Relaxed structures: Fm-3m NaI(110) on Pnma Ca2Sn(100)

5 cells of NaI(110) on 3 of Ca2Sn(100), with [1-11] along [011]; the film is strained by +2.7% and −2.5% in the plane and +0.4% along its normal. The learned potential PET-MAD placed the film on the substrate, for up to three pairs of terminations. DFT then relaxed up to 6 Å on each side of the interface, with the rest of the substrate held and the rest of the film rigid, and the same atoms of each slab alone.

The strained slab of Fm-3m NaI(110) alone (40 I and 40 Na atoms), relaxed in r2SCAN+rVV10:
80
Lattice="5.0405 9.5314 0 -10.081 9.5314 0 0 0 30.24" pbc="T T F"
I 0.025 4.001 7.177
I -7.032 7.814 7.177
I -3 9.72 7.177
I 1.033 11.626 7.177
I -6.024 15.439 7.177
Na -1.487 6.863 7.448
Na 2.545 8.769 7.448
Na -8.544 10.675 7.448
Na -4.511 12.582 7.448
Na -0.479 14.488 7.448
Na -1.992 3.05 9.369
Na 2.04 4.957 9.369
Na -5.016 8.769 9.369
Na -0.984 10.676 9.369
Na -4.008 16.395 9.369
I -3.505 5.911 9.526
I 0.528 7.818 9.526
I 4.56 9.724 9.526
I -6.529 11.63 9.526
I -2.497 13.537 9.526
I 0.024 4.005 11.718
I -7.033 7.818 11.718
I -3.001 9.724 11.718
I 1.032 11.63 11.718
I -6.025 15.443 11.718
Na -1.49 6.863 11.772
Na 2.543 8.769 11.772
Na -8.546 10.675 11.772
Na -4.514 12.582 11.772
Na -0.482 14.488 11.772
Na -1.995 3.053 13.982
Na 2.037 4.96 13.982
I -3.507 5.913 13.982
I 0.525 7.819 13.982
Na -5.019 8.772 13.982
I 4.558 9.725 13.982
Na -0.987 10.678 13.982
I -6.531 11.632 13.982
I -2.499 13.538 13.982
Na -4.011 16.397 13.982
I 0.021 4.006 16.246
Na -1.491 6.866 16.246
I -7.035 7.819 16.246
Na 2.542 8.772 16.246
I -3.003 9.725 16.246
Na -8.547 10.678 16.246
I 1.029 11.632 16.246
Na -4.515 12.585 16.246
Na -0.483 14.491 16.246
I -6.027 15.444 16.246
Na -1.995 3.053 18.51
Na 2.037 4.96 18.51
I -3.507 5.913 18.51
I 0.525 7.819 18.51
Na -5.019 8.772 18.51
I 4.558 9.725 18.51
Na -0.987 10.678 18.51
I -6.531 11.632 18.51
I -2.499 13.538 18.51
Na -4.011 16.397 18.51
I 0.023 4.006 20.737
I -7.034 7.819 20.737
I -3.002 9.725 20.737
I 1.031 11.632 20.737
I -6.026 15.444 20.737
Na -1.487 6.866 20.863
Na 2.546 8.773 20.863
Na -8.543 10.679 20.863
Na -4.511 12.585 20.863
Na -0.478 14.491 20.863
Na -1.993 3.054 22.813
Na 2.039 4.96 22.813
Na -5.017 8.773 22.813
Na -0.985 10.679 22.813
Na -4.009 16.398 22.813
I -3.504 5.91 23.063
I 0.528 7.816 23.063
I 4.561 9.722 23.063
I -6.528 11.629 23.063
I -2.496 13.535 23.063
